Relaxed crystal structures

SbS2 (C2/m), relaxed in r2SCAN+D4:
{"group": "C2/m", "cell": {"a": 15.291, "b": 3.912, "c": 11.655, "beta": 123.8}, "sites": [["Sb", "4i", 0.1182, 0, 0.4171], ["Sb", "4i", 0.1862, 0, 0.0769], ["S", "4i", 0.1688, 0, 0.854], ["S", "4i", 0.2878, 0, 0.6434], ["S", "4i", 0.4188, 0, 0.448], ["S", "4i", 0.4686, 0, 0.0593]]}

Pt2S3 (R-3m), relaxed in r2SCAN+D4:
{"group": "R-3m", "cell": {"a": 3.572, "c": 49.303}, "sites": [["Pt", "6c", 0, 0, 0.0517], ["Pt", "6c", 0, 0, 0.1491], ["S", "6c", 0, 0, 0.2569], ["S", "6c", 0, 0, 0.3605], ["S", "6c", 0, 0, 0.4615]]}

Pt2S3 (C2/m), relaxed in r2SCAN+D4:
{"group": "C2/m", "cell": {"a": 13.742, "b": 3.381, "c": 8.914, "beta": 114.5}, "sites": [["Pt", "4i", 0.2594, 0, 0.834], ["Pt", "4i", 0.1379, 0, 0.4535], ["S", "4i", 0.3953, 0, 0.7311], ["S", "4i", 0.8546, 0, 0.018], ["S", "4i", 0.633, 0, 0.6504]]}

GaS (P63/mmc), relaxed in r2SCAN+D4:
{"group": "P6_3/mmc", "cell": {"a": 3.581, "c": 15.546}, "sites": [["Ga", "4e", 0, 0, 0.1716], ["S", "4f", "1/3", "2/3", 0.103]]}

Ge2Sb2S5 (P-3m1), relaxed in r2SCAN+D4:
{"group": "P-3m1", "cell": {"a": 3.786, "c": 16.791}, "sites": [["Ge", "2c", 0, 0, 0.3413], ["Sb", "2d", "1/3", "2/3", 0.1102], ["S", "1a", 0, 0, 0], ["S", "2d", "1/3", "2/3", 0.4116], ["S", "2d", "1/3", "2/3", 0.8007]]}

Ge2Sb2S5 (P-3m1), relaxed in r2SCAN+D4:
{"group": "P-3m1", "cell": {"a": 3.854, "c": 15.594}, "sites": [["S", "1a", 0, 0, 0], ["Ge", "2d", "1/3", "2/3", 0.0994], ["S", "2d", "1/3", "2/3", 0.8032], ["Sb", "2c", 0, 0, 0.3149], ["S", "2d", "1/3", "2/3", 0.4067]]}

Ge2Sb2S5 (P-3m1), relaxed in r2SCAN+rVV10:
{"group": "P-3m1", "cell": {"a": 3.852, "c": 15.537}, "sites": [["S", "1a", 0, 0, 0], ["Ge", "2d", "1/3", "2/3", 0.0997], ["S", "2d", "1/3", "2/3", 0.8028], ["Sb", "2c", 0, 0, 0.3159], ["S", "2d", "1/3", "2/3", 0.4082]]}

Ge2Sb2S5 (P-3m1), relaxed in r2SCAN+rVV10:
{"group": "P-3m1", "cell": {"a": 3.788, "c": 16.532}, "sites": [["Ge", "2c", 0, 0, 0.3415], ["Sb", "2d", "1/3", "2/3", 0.1121], ["S", "1a", 0, 0, 0], ["S", "2d", "1/3", "2/3", 0.4127], ["S", "2d", "1/3", "2/3", 0.7969]]}

HfS3 (P21/m), relaxed in r2SCAN+D4:
{"group": "P2_1/m", "cell": {"a": 5.114, "b": 3.6, "c": 9.053, "beta": 97.37}, "sites": [["Hf", "2e", 0.2153, 0.25, 0.3464], ["S", "2e", 0.0283, 0.25, 0.8255], ["S", "2e", 0.6226, 0.25, 0.8273], ["S", "2e", 0.7379, 0.25, 0.4473]]}

Bi2Ge2S5 (P-3m1), relaxed in r2SCAN+D4:
{"group": "P-3m1", "cell": {"a": 3.947, "c": 15.769}, "sites": [["Bi", "2c", 0, 0, 0.3158], ["Ge", "2d", "1/3", "2/3", 0.0979], ["S", "1a", 0, 0, 0], ["S", "2d", "1/3", "2/3", 0.4086], ["S", "2d", "1/3", "2/3", 0.8053]]}
